Relaxed structures: amorphous SiO2/HfO2 with an oxide layer of 75% Nb and 25% V

Each slab has the added oxide between SiO2 below and HfO2 above. Learned potentials melted, quenched and relaxed it. DFT then relaxed only its middle, for up to 12 steps.

A slab (Hf24Nb6O116Si24V2), relaxed in r2SCAN:
172
Lattice="10.5 0 0 0 10.5 0 0 0 30" pbc="T T F"
O 8.124 0.929 5.303
O 7.974 6.078 5.447
O 9.106 3.44 5.504
O 7.489 8.835 5.52
O 5.513 0.102 5.616
O 0.269 1.223 5.575
Si 9.298 1.867 5.941
Si 7.098 10.354 5.965
O 2.879 0.58 6.115
O 4.642 2.486 6.208
Si 8.251 4.642 6.226
O 5.643 7.14 6.24
Si 7.268 7.373 6.2
O 6.774 4.021 6.425
O 1.047 9.253 6.38
Si 1.318 0.357 6.495
Si 4.408 0.924 6.5
O 4.247 4.987 6.462
O 2.831 7.26 6.559
Si 5.257 3.793 6.894
Si 4.265 6.544 6.882
Si 1.547 7.996 7.286
O 7.22 0.104 7.577
O 9.171 1.807 7.561
O 9.016 5.047 7.615
O 0.276 7.023 7.569
O 8.074 7.434 7.634
O 1.049 0.831 8.033
O 4.71 0.629 8.089
Si 9.333 6.546 8.189
O 5.75 8.758 8.393
O 5.366 3.629 8.507
O 4.401 6.579 8.504
Si 6.03 10.327 8.63
Si 10.263 1.562 8.714
O 2.059 8.61 8.693
O 2.837 3.448 9.067
O 0.258 2.938 9.375
Si 5.277 7.652 9.461
Si 4.28 3.647 9.637
O 9.464 0.703 9.802
O 9.146 6.552 9.792
O 6.552 6.842 10.044
O 10.431 8.82 10.065
O 6.091 0.236 10.178
Si 1.593 3.25 10.178
Si 1.504 8.629 10.226
O 8.051 8.992 10.475
Si 7.992 7.378 10.611
O 1.528 4.75 10.679
O 4.677 8.549 10.704
Si 9.412 9.887 10.736
O 2.054 9.963 10.873
O 2.167 2.088 11.1
O 1.75 7.3 11.121
O 4.566 3.829 11.151
Si 5.259 9.975 11.386
O 4.101 0.497 11.849
Si 2.495 0.663 11.841
Si 1.714 5.853 11.839
O 8.145 7.084 12.204
O 9.763 10.287 12.225
O 5.89 5.519 12.453
O 3.204 5.652 12.466
Si 4.497 4.72 12.607
O 6.205 9.737 12.649
O 0.018 2.715 12.869
O 8.598 4.477 12.869
O 0.535 5.488 12.86
V 7.485 5.751 13.13
O 1.76 0.605 13.242
Si 10.168 4.172 13.39
Nb 10.399 0.796 13.858
O 4.486 3.899 13.948
O 5.769 1.718 14.035
O 8.337 0.96 14.093
Nb 6.768 0.092 14.309
O 7.331 5.984 14.718
Si 5.141 2.835 15.028
O 10.201 4.326 14.979
O 10.445 9.896 15.033
O 7.317 8.991 15.086
O 0.121 1.864 15.482
O 4.295 9.185 15.703
O 3.994 2.156 15.876
O 6.328 3.489 16.006
O 4.686 6.061 16.128
O 2.047 0.152 16.403
O 6.157 0.557 16.41
Nb 0.208 3.504 16.64
Hf 6.542 5.616 16.791
Nb 4.091 7.723 16.82
Hf 3.956 0.435 16.882
O 8.719 0.378 16.931
Nb 0.323 0.008 16.986
O 8.246 6.79 16.954
Hf 7.861 8.874 16.983
O 1.986 3.487 17.068
O 0.083 5.618 17.067
Hf 7.472 1.917 17.249
O 2.319 7.745 17.225
O 9.858 8.572 17.311
O 8.924 3.354 17.5
O 6.092 7.702 17.483
O 0.239 1.743 17.941
V 9.813 6.787 17.931
O 4.135 9.39 18.383
O 3.437 1.556 18.529
O 6.721 4.889 18.558
O 0.967 9.851 18.733
O 7.374 9.417 18.892
Nb 2.45 3.037 18.992
O 0.616 4.161 19.031
O 3.827 4.269 18.967
O 4.082 7.045 19.026
O 7.582 1.747 19.185
O 0.622 7.129 19.23
O 8.963 6.182 19.347
Hf 2.319 8.193 19.319
Hf 9.694 2.728 19.541
Hf 5.662 8.421 19.457
O 1.196 1.967 20.208
Hf 7.363 5.283 20.449
Hf 4.138 5.501 20.52
Hf 0.595 0.096 20.621
Hf 7.766 0.08 20.568
Hf 0.735 5.529 20.56
O 6.042 6.778 20.58
O 2.405 6.678 20.792
O 9.375 1.337 20.871
O 2.337 4.195 20.948
O 9.265 4.202 20.939
O 5.777 4.211 21.036
O 2.182 9.384 20.971
O 9.346 9.385 20.963
O 5.975 9.606 21.007
O 0.581 0.114 22.668
O 4.08 0.121 22.664
O 7.581 0.121 22.667
O 0.584 5.364 22.672
O 4.081 5.372 22.669
O 7.58 5.373 22.672
O 0.583 2.838 22.862
O 4.082 2.846 22.865
O 7.585 2.847 22.86
O 0.581 8.088 22.853
O 4.082 8.094 22.867
O 7.58 8.095 22.865
Hf 2.33 9.208 23.146
Hf 9.332 9.21 23.147
Hf 2.331 3.959 23.154
Hf 5.833 3.963 23.15
Hf 9.335 3.961 23.153
Hf 5.831 9.211 23.152
Hf 7.582 1.377 24.249
Hf 0.581 1.37 24.253
Hf 4.08 1.373 24.25
Hf 0.581 6.625 24.251
Hf 4.081 6.623 24.256
Hf 7.581 6.626 24.256
O 2.33 0.078 24.618
O 5.828 0.083 24.621
O 9.33 0.08 24.62
O 2.334 5.33 24.626
O 5.829 5.332 24.624
O 9.332 5.332 24.625
O 2.329 2.52 24.683
O 5.834 2.523 24.675
O 9.332 2.522 24.68
O 2.326 7.772 24.677
O 5.832 7.774 24.684
O 9.335 7.775 24.676

A slab (Hf24Nb6O116Si24V2), relaxed in r2SCAN:
172
Lattice="10.5 0 0 0 10.5 0 0 0 30" pbc="T T F"
O 7.371 4.934 5.339
O 4.651 5.591 5.311
O 2.756 3.813 5.547
O 6.246 7.569 5.526
O 1.428 1.684 5.586
O 9.384 2.866 5.581
Si 6.162 5.963 5.828
O 9.777 0.232 5.851
O 4.251 1.66 6.013
Si 3.29 5.213 6.13
O 2.093 6.323 6.142
Si 10.389 1.69 6.155
Si 2.782 2.344 6.235
O 6.855 2.518 6.191
Si 8.045 3.649 6.167
O 6.211 10.37 6.152
O 8.3 8.687 6.299
O 0.492 8.458 6.489
Si 6.706 8.83 6.472
Si 5.757 1.38 6.626
Si 9.676 9.382 6.734
Si 1.117 7.121 7.181
O 6.214 5.723 7.434
O 8.59 4.231 7.607
O 3.717 4.89 7.66
O 10.267 6.33 7.667
O 10.495 1.789 7.786
O 2.528 2.356 7.854
O 6.161 8.542 7.969
O 5.701 1.542 8.239
O 9.468 9.701 8.305
Si 9.78 4.975 8.433
O 1.519 10.274 8.441
O 0.676 4.146 8.471
Si 5.046 5.304 8.465
O 2.06 7.514 8.452
Si 1.121 2.605 8.628
Si 2.198 8.959 9.196
O 5.613 4.021 9.307
Si 5.217 8.229 9.3
Si 0.092 10.225 9.349
O 4.848 6.644 9.357
O 3.8 9.09 9.356
Si 5.674 2.418 9.592
O 9.222 5.225 9.895
O 1.568 2.17 10.122
O 9.751 0.865 10.165
O 7.099 1.926 10.269
O 0.929 9.146 10.354
O 4.34 2.11 10.467
O 5.92 8.66 10.687
Si 8.316 1.068 10.928
O 8.047 7.297 10.932
Si 2.862 1.92 11.104
Si 8.985 6.03 11.261
O 2.503 5.374 11.419
O 7.931 10.074 11.351
O 2.847 0.352 11.608
Si 7.272 8.585 11.587
O 10.354 6.593 11.851
O 8.705 2.078 12.207
O 8.412 4.868 12.266
O 2.535 2.791 12.418
O 1.866 8.116 12.715
O 6.409 3.216 12.793
O 0.254 0.539 12.95
Si 7.999 3.44 12.862
Nb 1.791 9.975 12.891
Nb 2.528 4.659 12.974
Si 0.607 7.144 13.172
O 7.245 8.336 13.159
O 4.345 4.804 13.474
O 1.252 5.848 13.886
Si 5.486 3.81 14.024
O 10.147 8.153 13.992
Nb 9.601 1.305 14.281
O 8.677 3.202 14.376
O 8.467 10.48 14.406
O 2.397 10.3 14.55
O 6.516 4.76 14.812
O 4.988 2.596 14.926
Hf 8.32 8.355 14.878
O 2.077 3.637 15.017
O 8.76 6.33 15.346
O 0.189 1.056 15.707
O 6.401 7.823 15.655
Nb 8.07 4.782 15.957
O 6.627 0.342 16.299
O 3.573 7.039 16.498
Hf 1.933 0.166 16.578
V 2.444 3.316 16.581
Hf 5.462 1.811 16.716
O 3.242 1.696 16.78
O 8.758 9.078 16.779
O 1.083 8.649 16.896
Nb 5.459 7.071 16.985
O 9.237 4.081 17.198
O 6.899 5.755 17.247
O 3.407 9.505 17.155
O 6.628 3.251 17.32
Si 2.613 8.094 17.32
O 3.659 4.314 17.402
O 1.09 3.258 17.524
Hf 7.106 9.904 17.985
O 5.732 8.377 18.2
Hf 10.064 9.257 18.405
O 1.136 0.251 18.517
O 5.563 0.777 18.586
O 8.785 0.461 18.666
O 2.425 7.503 18.775
Hf 6.931 4.531 18.991
O 8.732 5.707 19.015
O 5.086 5.884 19.037
Hf 10.216 4.206 19.061
O 1.695 5.018 19.217
O 8.303 8.56 19.183
Nb 3.598 4.36 19.362
O 8.329 3.243 19.707
O 3.049 2.591 19.786
O 5.353 3.396 19.834
O 0.059 7.924 19.938
O 0.188 2.578 20.156
Hf 1.605 1.131 20.309
Hf 5.057 1.43 20.388
Hf 8.808 1.444 20.414
Hf 1.643 6.716 20.399
Hf 8.61 7.028 20.448
V 5.25 6.996 20.663
O 3.882 7.888 20.726
O 6.565 8.001 20.778
O 10.401 0.151 20.93
O 3.43 0.311 20.896
O 6.923 0.659 20.872
O 6.929 5.532 20.895
O 10.404 5.54 20.905
O 3.453 5.414 20.955
O 1.684 1.444 22.563
O 5.178 1.442 22.557
O 8.687 1.446 22.555
O 1.684 6.692 22.559
O 5.182 6.693 22.559
O 8.685 6.696 22.556
O 5.179 4.172 22.748
O 8.681 4.174 22.749
O 1.682 4.17 22.753
O 1.685 9.419 22.751
O 5.18 9.421 22.755
O 8.684 9.425 22.751
Hf 3.432 0.04 23.048
Hf 6.932 0.039 23.042
Hf 10.435 0.041 23.044
Hf 3.431 5.291 23.044
Hf 6.931 5.291 23.042
Hf 10.431 5.29 23.042
Hf 1.682 2.706 24.144
Hf 5.18 2.705 24.138
Hf 8.682 2.704 24.137
Hf 1.682 7.955 24.142
Hf 5.182 7.954 24.143
Hf 8.683 7.957 24.139
O 3.433 1.417 24.517
O 6.933 1.415 24.508
O 10.432 1.416 24.514
O 3.432 6.666 24.514
O 6.933 6.666 24.511
O 10.432 6.667 24.511
O 3.432 3.858 24.57
O 6.929 3.855 24.564
O 10.429 3.857 24.568
O 3.431 9.107 24.575
O 6.932 9.107 24.568
O 10.433 9.109 24.568

A slab (Hf24Nb6O116Si24V2), relaxed in r2SCAN:
172
Lattice="10.5 0 0 0 10.5 0 0 0 30" pbc="T T F"
O 0.847 8.879 5.144
O 0.932 1.259 5.359
O 0.265 6.257 5.47
O 2.784 7.264 5.486
Si 1.23 7.497 5.914
Si 0.783 10.255 5.995
O 1.045 3.868 6.064
O 8.918 4.305 6.133
O 5.348 8.243 6.096
O 4.71 5.647 6.223
Si 4.135 7.156 6.343
Si 10.377 4.962 6.377
Si 1.398 2.364 6.488
O 9.794 10.191 6.591
O 8.168 1.87 6.714
O 2.973 2.084 6.79
O 4.761 0.127 6.88
O 6.418 3.913 6.911
O 2.071 10.156 7.013
Si 7.937 3.423 7.088
O 7.31 9.97 7.096
Si 5.804 9.42 7.164
Si 8.584 0.428 7.338
Si 3.33 0.616 7.419
Si 5.347 4.935 7.539
O 1.03 7.616 7.543
O 0.608 2.029 7.869
O 10.328 5.417 7.939
O 3.703 7.353 7.902
O 4.253 4.157 8.448
O 5.888 6.121 8.561
O 8.192 3.64 8.661
Si 0.256 6.779 8.708
O 5.713 8.797 8.668
O 9.165 0.664 8.86
O 3.46 0.611 9.027
Si 4.938 7.411 8.958
Si 10.498 1.489 9.258
O 9.558 7.69 9.38
Si 3.992 3.816 10.035
O 1.107 0.706 10.076
O 1.047 6.697 10.13
O 10.136 2.771 10.179
Si 8.655 3.359 10.153
Si 2.64 1.065 10.321
O 2.914 2.666 10.338
O 4.292 7.488 10.461
O 3.293 5.1 10.695
O 7.653 2.278 10.796
Si 10.418 7.83 10.831
O 5.354 3.514 10.904
O 8.586 4.683 11.083
Si 3.555 6.465 11.465
O 0.444 9.122 11.472
O 3.165 0.376 11.678
Si 6.396 2.576 11.727
O 9.546 6.983 11.986
O 5.759 1.16 12.113
Si 9.347 5.442 12.255
O 2.233 6.74 12.426
O 0.313 4.762 12.592
O 4.679 6.184 12.642
O 6.977 3.229 13.12
Nb 4.306 0.57 13.168
Si 1.467 5.628 13.319
O 8.39 5.388 13.661
O 4.045 9.211 13.948
O 3.663 1.901 14.015
O 2.776 4.868 14.105
Si 4.329 5.584 14.078
Si 7.168 4.338 14.253
O 5.631 4.791 14.586
O 0.671 6.186 14.665
O 5.963 0.467 14.755
O 0.51 2.106 14.814
O 3.922 6.676 15.213
O 8.615 1.147 15.31
O 7.946 4.124 15.665
Hf 9.189 6.092 15.709
O 7.273 6.79 15.745
Nb 3.884 8.677 15.67
V 7.026 0.902 15.929
O 0.432 10.18 15.937
V 10.326 1.296 15.96
Hf 2.112 5.88 16.227
O 2.203 8.033 16.343
O 9.171 8.101 16.389
O 3.588 10.427 16.43
O 1.29 4.189 16.694
O 5.355 8.297 16.761
O 6.543 2.241 16.917
Nb 7.264 8.142 17.032
O 7.258 10.045 17.012
O 0.406 6.574 17.228
O 1.623 1.528 17.346
Hf 0.456 8.693 17.321
O 9.623 2.518 17.434
O 8.775 5.359 17.532
O 3.692 5.283 17.569
Si 2.74 0.434 17.693
Hf 7.875 3.499 17.845
Hf 0.877 3.177 18.281
O 2.103 9.604 18.409
O 9.689 10.198 18.369
O 7.769 7.606 18.781
O 3.772 0.783 18.957
Nb 4.276 4.38 19.024
O 6.203 4.304 19.1
Hf 9.713 6.147 19.145
O 2.815 3.131 19.178
O 0.113 8.01 19.297
O 7.779 1.835 19.39
O 0.825 4.919 19.467
O 5.527 8.675 19.583
O 8.724 4.359 19.723
Nb 9.337 0.65 19.823
O 0.341 1.783 19.887
Nb 3.89 9.42 19.887
O 2.912 7.898 20.21
O 3.74 5.453 20.371
Hf 7.226 8.171 20.736
O 7.573 10.245 20.79
Hf 6.406 1.5 20.909
Hf 2.776 1.749 20.873
O 8.654 6.664 20.889
Hf 1.115 8.588 20.9
O 4.617 2.688 21.029
Hf 7.337 4.964 21.047
O 2.321 10.275 21.028
Hf 1.918 5.079 21.167
O 10.131 10.014 21.246
O 6.104 6.619 21.335
O 4.868 10.463 21.293
O 0.769 6.668 21.506
O 1.673 3.206 21.644
O 7.084 3.136 21.705
O 3.38 1.435 22.919
O 8.627 1.433 22.915
O 3.375 4.926 22.921
O 8.624 4.926 22.922
O 3.378 8.425 22.922
O 8.627 8.424 22.92
O 0.653 1.429 23.115
O 5.904 1.428 23.111
O 0.65 4.928 23.124
O 5.902 4.927 23.118
O 0.653 8.426 23.118
O 5.903 8.427 23.115
Hf 4.787 3.177 23.403
Hf 10.037 3.178 23.408
Hf 4.788 6.675 23.405
Hf 10.038 6.677 23.411
Hf 4.791 10.178 23.404
Hf 10.041 10.178 23.402
Hf 2.125 1.428 24.503
Hf 7.375 1.428 24.499
Hf 2.124 4.926 24.507
Hf 7.373 4.926 24.506
Hf 2.124 8.426 24.506
Hf 7.373 8.426 24.503
O 0.975 3.176 24.934
O 3.416 3.177 24.877
O 6.225 3.176 24.928
O 8.666 3.176 24.879
O 0.975 6.679 24.938
O 3.415 6.676 24.876
O 6.225 6.678 24.931
O 8.665 6.677 24.881
O 0.978 10.178 24.929
O 3.418 10.18 24.874
O 6.228 10.179 24.928
O 8.666 10.18 24.869
